Relaxed surfaces of CoNiLa11Sb10Te (P1)

Miller indices refer to the conventional cell with roughly a = 8.1 Å, b = 8.1 Å, c = 12.3 Å, alpha = 83.7°, beta = 90.0°, gamma = 99.6°. A slab's termination, or an adsorbate's site, needn't be the most stable one. Unless it was free, the lattice is the bulk crystal's, which may come from another functional.

A (110) slab (2 Co, 22 La, 2 Ni, 20 Sb and 2 Te atoms, net moment 1.6 μB), relaxed in r2SCAN with the first 17 atoms held:
48
Lattice="12.3159 0 0 -0.8659 12.2792 0 0 0 25.7947" pbc="T T F"
Sb 5.33 7.536 11
La 2.786 5.499 11.331
Sb 0.019 3.626 11.436
La 9.66 1.578 11.775
Sb 6.144 11.805 11.929
La 3.454 9.94 12.237
Sb 0.848 7.88 12.38
La 10.439 6.02 12.795
Sb 7.812 4.038 12.999
La 5.254 2.037 13.154
Sb 2.543 0.176 13.469
La 11.407 10.395 13.528
Sb 8.773 8.584 13.936
La 6.197 6.65 14.07
Sb 3.656 4.666 14.378
La 0.911 2.853 14.502
Sb 10.685 0.72 14.827
Sb 6.725 10.045 7.829
La 4.185 8.318 8.118
Sb 1.573 6.309 8.342
La 11.282 4.334 8.491
Sb 8.75 2.532 8.799
La 6.323 0.427 8.884
Sb 2.721 10.879 9.204
La 0.035 8.971 9.423
Sb 9.832 6.826 9.681
La 7.141 4.909 10.04
Ni 5.166 10.066 10.041
Te 4.462 2.959 10.055
La 1.833 0.973 10.524
Co 0.011 6.18 10.454
Sb 10.659 11.464 10.537
La 8.054 9.423 10.622
La 7.041 11.167 14.837
Ni 6.151 3.899 15.195
La 1.727 7.237 15.327
Te 4.452 9.155 15.343
Sb 11.539 5.267 15.829
La 8.904 3.269 15.895
Co 0.691 -0.001 15.967
Sb 6.286 1.348 16.194
La 2.671 11.68 16.377
Sb 0.017 9.664 16.637
La 9.713 7.538 16.722
Sb 7.1 5.642 17.063
La 4.519 3.695 17.303
Sb 1.905 1.875 17.487
La 10.885 12.271 17.769

A (110) slab (2 Co, 22 La, 2 Ni, 20 Sb and 2 Te atoms, net moment 2.9 μB), relaxed in r2SCAN with the first 18 atoms held:
48
Lattice="12.3159 0 0 -0.8659 12.2792 0 0 0 25.5836" pbc="T T F"
Sb 10.577 11.396 10.785
La 8.028 9.359 11.036
Sb 5.33 7.536 11.204
La 2.786 5.499 11.535
Sb 0.019 3.626 11.64
La 9.66 1.578 11.979
Sb 6.144 11.805 12.133
La 3.454 9.94 12.441
Sb 0.848 7.88 12.584
La 10.439 6.02 12.999
Sb 7.812 4.038 13.203
La 5.254 2.037 13.358
Sb 2.543 0.176 13.673
La 11.407 10.395 13.732
Sb 8.773 8.584 14.14
La 6.197 6.65 14.274
Sb 3.656 4.666 14.581
La 0.911 2.853 14.705
Sb 6.835 10.2 8.043
La 9.224 12.08 8.039
La 4.197 8.332 8.339
Sb 1.621 6.325 8.503
La 11.392 4.425 8.733
Sb 8.752 2.447 8.817
La 6.141 0.488 9.233
Sb 2.672 10.872 9.357
La 0.059 8.862 9.691
Sb 9.8 6.843 9.88
Te 4.439 3.011 10.24
Ni 5.199 10.068 10.17
La 7.168 4.921 10.264
Co 0.006 6.145 10.646
La 1.84 1.001 10.759
Sb 10.62 0.703 14.963
La 7.026 11.176 15.072
Ni 6.154 3.863 15.392
La 1.683 7.272 15.55
Te 4.427 9.165 15.539
Sb 11.51 5.269 16.017
La 8.911 3.221 16.158
Sb 6.242 1.327 16.388
Co 0.346 0.006 16.512
La 2.541 11.66 16.591
Sb -0.047 9.679 16.818
La 9.705 7.555 16.947
Sb 7.082 5.61 17.242
La 4.449 3.643 17.498
Sb 1.828 1.849 17.623

A (-111) slab (2 Co, 22 La, 2 Ni, 20 Sb and 2 Te atoms, net moment 2.4 μB), relaxed in r2SCAN with the first 21 atoms held:
48
Lattice="10.3963 0 0 -4.1542 13.3345 0 0 0 27.4605" pbc="T T F"
Te 5.198 4.889 11.396
La -1.984 11.416 11.441
Ni 0.011 6.492 11.645
Sb 1.998 1.38 11.828
La 5.205 8.204 11.933
Sb 5.227 11.478 12.342
La 2.088 4.643 12.457
Sb 2.02 7.904 12.868
La 9.285 1.399 13.059
Sb -0.992 4.67 13.405
La 2.104 11.204 13.47
Sb 6.158 1.204 14.049
La -1.071 7.854 13.99
La 6.3 4.521 14.439
Sb -0.975 11.033 14.521
La 3.006 0.893 14.906
Sb 6.198 7.734 15.07
La 6.27 10.973 15.445
Sb 3.179 4.133 15.547
La 3.106 7.411 15.945
Sb 0.005 0.849 16.075
La 7.12 9.194 8.126
Sb -3.242 12.256 8.416
Sb 4.272 8.643 8.82
La 0.872 2.122 8.933
Sb 0.907 5.263 9.427
La 4.028 11.811 9.385
Sb 8.312 1.703 9.908
La 1.204 8.434 9.859
La 8.311 4.949 10.433
Sb 1.04 11.71 10.396
Co 10.37 0.006 10.658
Sb -1.99 8.175 10.821
La 5.242 1.516 11.086
La -0.031 4.014 16.341
Co 5.136 2.502 16.439
Sb 3.175 10.622 16.663
La 7.354 0.599 16.941
Te 0.039 7.285 17.108
Ni 5.209 8.935 17.331
Sb 7.331 3.797 17.473
La -0.093 10.674 17.471
Sb 4.309 0.565 18.021
La 7.332 7.043 17.974
La 4.341 3.76 18.524
Sb -3.106 10.227 18.506
Sb 4.3 7 19.014
La 4.425 9.998 19.514

A (011) slab (2 Co, 22 La, 2 Ni, 20 Sb and 2 Te atoms, net moment 2.3 μB), relaxed in r2SCAN with the first 16 atoms held:
48
Lattice="8.0544 0 0 -1.3619 13.9001 0 0 0 29.2937" pbc="T T F"
Sb 2.56 11.202 12.265
La 4.036 8.206 12.586
Sb 5.389 5.11 12.807
La 6.759 2.104 13.321
Sb 6.747 13.024 13.479
La -0.016 10.065 13.94
Sb 1.385 7.115 14.151
La 2.665 4.189 14.478
Te 4.025 1.154 14.816
La 4.049 12.012 15.135
Sb 5.342 9.004 15.545
La 6.77 5.993 15.655
Sb 0.027 3.019 16.176
La 1.351 0.07 16.374
Sb 1.387 11.086 16.729
La 2.514 8.081 17.009
Te 4.162 10.985 7.75
La 5.353 8.201 8.415
Sb 6.68 5.158 8.549
La -0.071 2.138 8.818
Sb -0.045 13.193 9.212
La 1.481 10.39 9.376
Sb 2.711 7.349 9.699
La 3.916 4.396 10.083
Sb 5.395 1.473 10.382
La 5.254 12.258 10.547
Co 6.693 3.793 10.818
Sb 6.778 9.376 10.985
La 0.071 6.401 11.267
Ni -0.005 11.708 11.477
Sb 1.201 3.289 11.557
La 2.678 0.334 11.882
Sb 4.032 5.168 17.322
La 5.293 2.141 17.754
Co 5.329 7.522 17.833
Sb 5.351 13.124 18.066
La 6.722 10.144 18.394
Ni 0.016 1.506 18.544
Sb -0.199 7.035 18.649
La 1.32 4.081 18.919
Sb 2.598 1.091 19.246
La 2.614 11.962 19.446
Sb 4.065 8.869 19.839
La 5.298 5.773 20.138
Sb 6.84 2.92 20.507
La 0.141 0.021 20.795
La 1.363 8.159 21.132
Sb 0.166 10.969 21.231

A (10-1) slab (2 Co, 22 La, 2 Ni, 20 Sb and 2 Te atoms, net moment 1.4 μB), relaxed in r2SCAN with the first 16 atoms held:
48
Lattice="8.058 0 0 -0.0109 14.7232 0 0 0 28.3585" pbc="T T F"
Sb 4.048 12.426 11.939
La 3.864 5.206 12.02
Sb 5.415 2.3 12.538
La 5.369 9.502 12.659
Sb 6.741 6.509 13.123
La 6.669 14.05 13.206
Te 8.045 11.045 13.804
La 0.064 3.596 13.937
La 1.339 8.051 14.422
Sb 1.412 0.639 14.493
Sb 2.636 5.18 15.043
La 2.741 12.438 14.969
La 4.066 2.283 15.563
Sb 4.06 9.501 15.706
La 5.38 6.495 16.103
Sb 5.253 14.044 16.212
Sb 2.851 10.807 7.917
La 2.942 3.545 8.135
Sb 3.969 0.793 8.39
La 4.147 8.115 8.548
Sb 5.479 5.087 9.049
La 5.261 12.552 8.958
La 6.658 2.022 9.61
Sb 6.598 9.647 9.623
La 8.014 6.823 10.229
Sb 7.965 13.992 10.25
Ni 4.069 10.235 10.283
La 1.264 11.118 10.622
Sb 1.182 3.734 10.736
La 2.623 0.661 11.385
Co 6.688 4.421 11.405
Sb 2.667 8.211 11.386
Ni 2.727 14.707 16.844
Sb 6.747 3.673 16.893
La 6.73 11.108 16.91
Sb 7.973 8.072 17.44
La 7.962 0.688 17.569
La 1.408 5.138 17.89
Sb 1.417 12.602 17.932
Co 5.56 8.637 18.429
Sb 2.632 2.117 18.489
La 2.66 9.619 18.519
Sb 3.975 6.615 19.188
La 4.077 13.914 19.22
La 5.119 3.563 19.562
Sb 5.252 10.96 19.752
La 6.518 8.183 20.332
Te 6.488 0.956 20.465
